Relaxed surfaces of Rb2HfSi3O9 (P63/m)

Miller indices refer to the conventional cell with roughly a = 7.0 Å, c = 10.2 Å. A slab's termination, or an adsorbate's site, needn't be the most stable one. Unless it was free, the lattice is the bulk crystal's, which may come from another functional.

A (10-10) slab (4 Hf, 36 O, 8 Rb and 12 Si atoms), relaxed in r2SCAN:
60
Lattice="7.0506 0 0 0 10.219 0 0 0 28.0539" pbc="T T F"
O 5.263 7.664 8.252
O 0.044 2.555 8.94
Rb 0.057 5.677 8.887
Rb 0.057 9.652 8.887
Si 3.884 7.664 8.952
O 3.078 6.33 9.276
O 3.078 8.998 9.276
O 4.869 1.206 9.775
O 4.869 3.903 9.775
Si 5.706 2.555 9.913
Si 1.061 2.555 10.278
O 1.884 1.199 10.458
O 1.884 3.911 10.458
Hf 3.559 0.059 10.874
Hf 3.559 5.05 10.874
O 5.168 6.313 11.217
O 5.168 9.016 11.217
O 6.737 2.555 11.265
O 0.331 7.664 11.471
Si 5.77 7.664 11.815
O 2.481 6.288 12.169
O 2.481 9.04 12.169
Si 1.697 7.664 12.387
O 4.026 1.195 12.536
O 4.026 3.914 12.536
Rb 7.047 0.555 13.167
Rb 7.047 4.554 13.167
Si 3.826 2.555 13.35
O 5.651 7.664 13.464
O 1.181 7.664 13.972
O 2.344 2.555 14.082
O 4.925 2.555 14.59
Si 6.75 7.664 14.704
Rb 3.529 5.665 14.887
Rb 3.529 9.664 14.887
O 6.549 6.304 15.518
O 6.549 9.024 15.518
Si 1.828 2.555 15.667
O 1.044 1.179 15.884
O 1.044 3.931 15.884
Si 4.806 2.555 16.239
O 3.194 2.555 16.583
O 5.408 1.203 16.837
O 5.408 3.906 16.837
O 3.839 7.664 16.789
Hf 7.016 5.169 17.18
Hf 7.016 10.16 17.18
O 1.641 6.308 17.596
O 1.641 9.02 17.596
Si 2.464 7.664 17.776
Si 4.87 7.664 18.141
O 5.707 6.316 18.279
O 5.707 9.013 18.279
O 0.447 1.221 18.778
O 0.447 3.889 18.778
Si 6.692 2.555 19.102
O 3.481 7.664 19.114
Rb 3.468 0.567 19.167
Rb 3.468 4.542 19.167
O 5.313 2.555 19.802

A (10-10) slab (4 Hf, 36 O, 8 Rb and 12 Si atoms), relaxed in r2SCAN with the first 22 atoms held:
60
Lattice="7.0506 0 0 0 10.219 0 0 0 27.5584" pbc="T T F"
O 2.501 6.301 11.773
O 2.501 9.028 11.773
Si 1.683 7.664 11.948
O 4.184 1.191 11.984
O 4.184 3.918 11.984
Rb 0 0.603 12.456
Rb 0 4.506 12.456
Si 3.927 2.555 12.78
O 5.591 7.664 12.891
O 2.419 2.555 13.444
O 1.107 7.664 13.502
O 4.985 2.555 14.056
Si 6.649 7.664 14.167
Rb 3.525 5.713 14.491
Rb 3.525 9.616 14.491
Si 1.843 2.555 14.999
O 6.392 6.301 14.963
O 6.392 9.028 14.963
O 1.024 1.191 15.174
O 1.024 3.918 15.174
Si 4.807 2.555 15.694
O 3.172 2.555 15.973
Si 3.719 7.664 8.256
O 0.041 2.555 8.396
Rb 0.075 5.652 8.469
Rb 0.075 9.677 8.469
O 2.96 6.342 8.83
O 2.96 8.987 8.83
O 4.835 1.197 9.214
O 4.835 3.912 9.214
Si 5.665 2.555 9.348
Si 1.047 2.555 9.752
O 1.867 1.2 9.985
O 1.867 3.909 9.985
Hf 3.557 0.021 10.383
Hf 3.557 5.088 10.383
O 5.206 6.309 10.631
O 5.206 9.02 10.631
O 6.696 2.555 10.693
O 0.351 7.664 10.97
Si 5.772 7.664 11.262
O 5.393 1.206 16.32
O 5.393 3.903 16.32
Hf 7.048 5.13 16.54
Hf 7.048 10.198 16.54
O 3.92 7.664 16.665
O 1.676 6.301 16.803
O 1.676 9.027 16.803
Si 2.373 7.664 17.244
O 5.937 6.306 17.801
Si 5.117 7.664 17.817
O 5.937 9.023 17.801
O 0.547 1.232 18.126
O 0.547 3.878 18.126
Si 6.79 2.555 18.489
Rb 3.573 0.508 18.698
Rb 3.573 4.602 18.698
O 2.68 7.664 18.911
O 5.432 2.555 19.23
O 4.124 7.664 19.213
